Relaxed structures: P-6m2 WN(10-10) on Fddd Sc2Te3(001)

12 cells of WN(10-10) on 2 of Sc2Te3(001), with [1-210] along [100]; the film is strained by +1.2% and −3.2% in the plane and +0.9% along its normal. The learned potential PET-MAD placed the film on the substrate, for up to three pairs of terminations. DFT then relaxed up to 6 Å on each side of the interface, with the rest of the substrate held and the rest of the film rigid, and the same atoms of each slab alone.

The interface (60 N, 32 Sc, 48 Te and 60 W atoms), relaxed in r2SCAN+rVV10:
200
Lattice="-4.7678 6.7459 0 -9.5447 -6.7459 0 0 0 50.4" pbc="T T F"
Te -9.681 -1.777 7.322
Te -2.524 -1.777 7.322
Te -11.783 1.778 7.326
Te -4.627 1.778 7.326
Sc -11.927 -3.367 7.871
Sc -4.771 -3.367 7.871
Sc -8.351 -3.371 9.37
Sc -10.735 0.004 9.369
Sc -3.579 0.004 9.369
Sc -5.963 3.374 9.37
Te -13.184 -1.579 9.577
Te -6.028 -1.579 9.577
Te -8.289 1.582 9.577
Te -1.132 1.582 9.577
Te -7.147 -5.038 11.493
Te -9.549 -1.707 11.493
Te -4.759 1.708 11.493
Te -7.16 5.039 11.493
Sc -11.928 -3.37 11.563
Sc -4.771 -3.37 11.563
Sc -8.351 -3.373 13.599
Te -5.963 -1.687 13.571
Te -8.349 1.687 13.571
Te -1.193 1.687 13.571
Sc -5.962 3.373 13.599
Te -3.575 5.059 13.571
Sc -4.772 -3.373 15.619
Te -9.56 -1.661 15.628
Te -2.404 -1.661 15.628
Sc -7.156 0 15.638
Sc 0 0 15.638
Te -11.909 1.661 15.628
Te -4.752 1.661 15.628
Sc -2.384 3.373 15.619
Sc -8.351 -3.373 17.657
Te -5.965 -1.685 17.685
Te -8.348 1.685 17.685
Te -1.192 1.685 17.685
Sc -5.962 3.373 17.657
Te -3.576 5.061 17.685
Te -7.159 -5.058 19.752
Te -9.542 -1.688 19.752
Sc -7.156 0 19.78
Sc 0 0 19.78
Te -4.771 1.688 19.752
Te -7.154 5.058 19.752
Sc -8.351 -3.373 21.8
Te -5.947 -1.711 21.809
Sc -10.734 0 21.819
Sc -3.578 0 21.819
Te -8.366 1.711 21.809
Te -1.21 1.712 21.809
Sc -5.962 3.373 21.8
Te -3.558 5.034 21.809
Sc -7.156 0 23.838
Sc 0 0 23.838
Te -9.543 -1.686 23.867
Te -2.387 -1.686 23.867
Te -11.925 1.686 23.867
Te -4.769 1.686 23.867
Te -13.099 -1.702 25.812
Te -5.935 -1.695 25.835
Te -8.364 1.702 25.819
Te -1.215 1.692 25.836
Sc -10.731 0.001 25.951
Sc -3.576 0 26.003
Sc -4.766 -3.369 27.898
Sc -7.149 0.004 27.867
Sc -2.397 3.367 27.889
Sc -4.773 6.726 27.867
Te -7.158 -5.048 28.044
Te -9.538 -1.698 28.041
Te -4.737 1.652 28.148
Te -2.418 -1.651 28.151
Te -10.726 -5.058 29.837
Te -13.063 -1.652 29.803
Te -8.375 1.66 29.801
Te -5.939 -1.665 29.857
Sc -10.71 0.015 30.073
Sc -3.54 0.031 30.419
N -2.748 -1.002 32.422
N -10.666 0.065 32.4
N -4.262 1.139 32.422
N -7.47 -4.434 32.54
N -9.074 -2.164 32.539
N -9.835 -6.126 32.597
N -11.458 -3.83 32.596
N -5.076 -2.767 32.598
N -6.702 -0.465 32.597
N -8.241 1.781 32.648
N -5.882 3.447 32.563
N -13.061 -1.625 32.653
W -7.085 -2.46 33.24
W -9.46 -4.139 33.264
W -11.052 -1.902 33.286
W -4.704 -0.777 33.274
W -8.659 -0.21 33.285
W -12.65 0.358 33.288
W -2.3 0.921 33.256
W -6.278 1.485 33.295
W -10.258 2.051 33.285
W -3.896 3.166 33.293
W -7.864 3.729 33.296
W -5.485 5.414 33.294
N -8.258 -3.289 34.931
N -9.867 -1.035 34.936
N -3.489 0.081 34.932
N -11.437 1.187 34.936
N -5.075 2.312 34.943
N -6.684 4.587 34.943
N -10.616 -4.956 34.957
N -12.254 -2.744 34.971
N -5.925 -1.641 34.955
N -13.845 -0.492 34.973
N -7.457 0.648 34.971
N -9.047 2.897 34.972
W -8.661 -5.264 35.733
W -6.278 -3.587 35.732
W -10.254 -3.01 35.733
W -3.907 -1.884 35.73
W -7.877 -1.324 35.732
W -11.848 -0.769 35.74
W -1.51 -0.192 35.729
W -5.48 0.343 35.729
W -9.454 0.923 35.735
W -3.086 2.038 35.728
W -4.689 4.29 35.747
W -7.067 2.61 35.753
N -9.861 -6.109 37.394
N -7.475 -4.423 37.394
N -11.451 -3.861 37.394
N -5.089 -2.736 37.394
N -9.065 -2.174 37.394
N -13.04 -1.612 37.394
N -2.703 -1.05 37.394
N -6.678 -0.488 37.394
N -10.654 0.074 37.394
N -4.292 1.199 37.394
N -8.268 1.761 37.394
N -5.881 3.447 37.394
W -9.46 -4.14 38.235
W -7.074 -2.453 38.235
W -11.049 -1.891 38.235
W -4.688 -0.767 38.235
W -8.663 -0.205 38.235
W -12.639 0.358 38.235
W -2.302 0.92 38.235
W -6.277 1.482 38.235
W -10.252 2.044 38.235
W -3.891 3.168 38.235
W -7.866 3.73 38.235
W -5.48 5.417 38.235
N -10.649 -4.978 39.868
N -8.263 -3.292 39.868
N -12.239 -2.729 39.868
N -5.877 -1.605 39.868
N -9.853 -1.043 39.868
N -13.828 -0.481 39.868
N -3.491 0.081 39.868
N -7.466 0.643 39.868
N -11.442 1.206 39.868
N -5.08 2.33 39.868
N -9.056 2.892 39.868
N -6.67 4.579 39.868
W -8.661 -5.258 40.723
W -6.274 -3.571 40.723
W -10.25 -3.009 40.723
W -3.888 -1.885 40.723
W -7.864 -1.323 40.723
W -11.839 -0.76 40.723
W -1.502 -0.198 40.723
W -5.478 0.364 40.723
W -9.453 0.926 40.723
W -3.091 2.05 40.723
W -7.067 2.613 40.723
W -4.681 4.299 40.723
N -9.86 -6.106 42.386
N -7.473 -4.419 42.386
N -11.449 -3.857 42.386
N -5.087 -2.733 42.386
N -9.063 -2.171 42.386
N -13.038 -1.609 42.386
N -2.701 -1.046 42.386
N -6.676 -0.484 42.386
N -10.652 0.078 42.386
N -4.29 1.202 42.386
N -8.266 1.764 42.386
N -5.88 3.451 42.386
W -9.461 -4.139 43.116
W -7.075 -2.453 43.116
W -11.05 -1.891 43.116
W -4.689 -0.766 43.116
W -8.664 -0.204 43.116
W -12.639 0.358 43.116
W -2.302 0.92 43.116
W -6.278 1.482 43.116
W -10.253 2.044 43.116
W -3.892 3.169 43.116
W -7.867 3.731 43.116
W -5.481 5.418 43.116

The strained slab of P-6m2 WN(10-10) alone (60 N and 60 W atoms), relaxed in r2SCAN+rVV10:
120
Lattice="-4.7678 6.7459 0 -9.5447 -6.7459 0 0 0 24" pbc="T T F"
N -9.864 -6.104 6.706
N -7.478 -4.417 6.706
N -11.453 -3.855 6.706
N -5.091 -2.731 6.706
N -9.067 -2.169 6.706
N -13.042 -1.606 6.706
N -2.705 -1.044 6.706
N -6.681 -0.482 6.706
N -10.656 0.08 6.706
N -4.295 1.204 6.706
N -8.27 1.767 6.706
N -5.884 3.453 6.706
W -9.465 -4.136 7.425
W -7.079 -2.449 7.425
W -11.055 -1.887 7.425
W -4.693 -0.763 7.425
W -8.669 -0.201 7.425
W -12.644 0.361 7.425
W -2.307 0.923 7.425
W -6.282 1.486 7.425
W -10.258 2.048 7.425
W -3.896 3.172 7.425
W -7.872 3.734 7.425
W -5.486 5.421 7.425
N -10.657 -4.979 9.099
N -8.271 -3.292 9.099
N -12.246 -2.73 9.099
N -5.885 -1.605 9.099
N -9.861 -1.044 9.099
N -13.835 -0.481 9.099
N -3.499 0.081 9.099
N -7.474 0.643 9.099
N -11.45 1.205 9.099
N -5.088 2.33 9.099
N -9.063 2.892 9.099
N -6.677 4.578 9.099
W -8.67 -5.26 9.877
W -6.284 -3.574 9.877
W -10.259 -3.012 9.878
W -3.898 -1.887 9.877
W -7.873 -1.325 9.877
W -11.849 -0.763 9.878
W -1.512 -0.201 9.877
W -5.487 0.362 9.877
W -9.463 0.923 9.877
W -3.101 2.048 9.877
W -7.077 2.61 9.877
W -4.69 4.296 9.877
N -9.865 -6.105 11.541
N -7.479 -4.419 11.541
N -11.454 -3.857 11.541
N -5.093 -2.732 11.541
N -9.068 -2.17 11.541
N -13.044 -1.608 11.541
N -2.707 -1.046 11.541
N -6.682 -0.484 11.541
N -10.658 0.079 11.541
N -4.296 1.203 11.541
N -8.271 1.765 11.541
N -5.885 3.451 11.541
W -9.464 -4.135 12.382
W -7.078 -2.449 12.382
W -11.053 -1.887 12.382
W -4.692 -0.762 12.382
W -8.667 -0.2 12.382
W -12.643 0.362 12.382
W -2.305 0.924 12.382
W -6.281 1.486 12.382
W -10.256 2.048 12.382
W -3.895 3.173 12.382
W -7.87 3.735 12.382
W -5.484 5.421 12.382
N -10.653 -4.974 14.015
N -8.267 -3.287 14.015
N -12.243 -2.725 14.015
N -5.881 -1.601 14.015
N -9.856 -1.039 14.015
N -13.832 -0.477 14.015
N -3.495 0.086 14.015
N -7.47 0.648 14.015
N -11.446 1.21 14.015
N -5.084 2.334 14.015
N -9.059 2.896 14.015
N -6.673 4.583 14.015
W -8.664 -5.253 14.871
W -6.278 -3.567 14.871
W -10.254 -3.005 14.871
W -3.892 -1.88 14.871
W -7.867 -1.318 14.871
W -11.843 -0.756 14.871
W -1.506 -0.194 14.871
W -5.481 0.368 14.871
W -9.457 0.93 14.871
W -3.095 2.055 14.871
W -7.071 2.617 14.871
W -4.684 4.303 14.871
N -9.863 -6.101 16.533
N -7.477 -4.415 16.533
N -11.453 -3.853 16.533
N -5.091 -2.728 16.533
N -9.066 -2.166 16.533
N -13.042 -1.604 16.533
N -2.705 -1.042 16.533
N -6.68 -0.48 16.533
N -10.656 0.082 16.533
N -4.294 1.207 16.533
N -8.27 1.769 16.533
N -5.883 3.455 16.533
W -9.465 -4.135 17.264
W -7.078 -2.448 17.264
W -11.054 -1.886 17.264
W -4.692 -0.762 17.264
W -8.668 -0.2 17.264
W -12.643 0.362 17.264
W -2.306 0.924 17.264
W -6.282 1.487 17.264
W -10.257 2.049 17.264
W -3.895 3.173 17.264
W -7.871 3.735 17.264
W -5.485 5.422 17.264
